Relaxed point defects in TaPd12Tl3 (P4/mmm)

Each is one defect in a periodic cell, named by the atoms that it adds and removes. Nearby atoms may have rearranged, and its site needn't be the most stable one. Unless it was free, the lattice is the bulk crystal's, which may come from another functional.

One interstitial C atom (CPd24Ta2Tl6), relaxed in r2SCAN with the lattice free:
33
Lattice="-4.0324 -4.0324 0 -4.0324 0 16.1996 0 -0.0001 -32.3992" pbc="T T T"
Pd -6.064 -4.027 -22.262
Pd -4.07 -2.033 -22.262
Pd -4.05 -2.033 -18.05
Pd -2.031 -0.014 -18.05
Ta -4.048 -0.017 -16.18
Pd -4.048 -2.033 -14.364
Pd -2.031 -0.017 -14.364
Pd -6.064 -2.033 -12.281
Tl -4.048 -0.017 -12.22
Pd -4.049 -2.033 -10.216
Pd -2.031 -0.016 -10.217
Tl -4.048 -0.017 -8.253
Pd -6.064 -2.033 -8.127
C -6.064 -2.033 -6.081
Pd -4.025 -2.033 -6.063
Pd -2.031 -0.039 -6.063
Pd -6.064 -2.033 -3.975
Tl -4.048 -0.017 -3.936
Pd -4.045 -2.033 -1.85
Pd -2.031 -0.02 -1.85
Pd -6.064 -2.033 -0.011
Ta -4.048 -0.017 0.019
Pd -4.047 -2.033 1.836
Pd -2.031 -0.017 1.836
Pd -6.064 -2.033 3.925
Tl -4.048 -0.017 3.979
Pd -4.046 -2.033 5.983
Pd -2.031 -0.018 5.983
Tl -4.048 -0.017 7.946
Pd -6.064 -2.033 8.086
Pd -6.064 -2.033 12.221
Tl -4.048 -0.017 12.263
Pd -6.064 -2.033 16.189
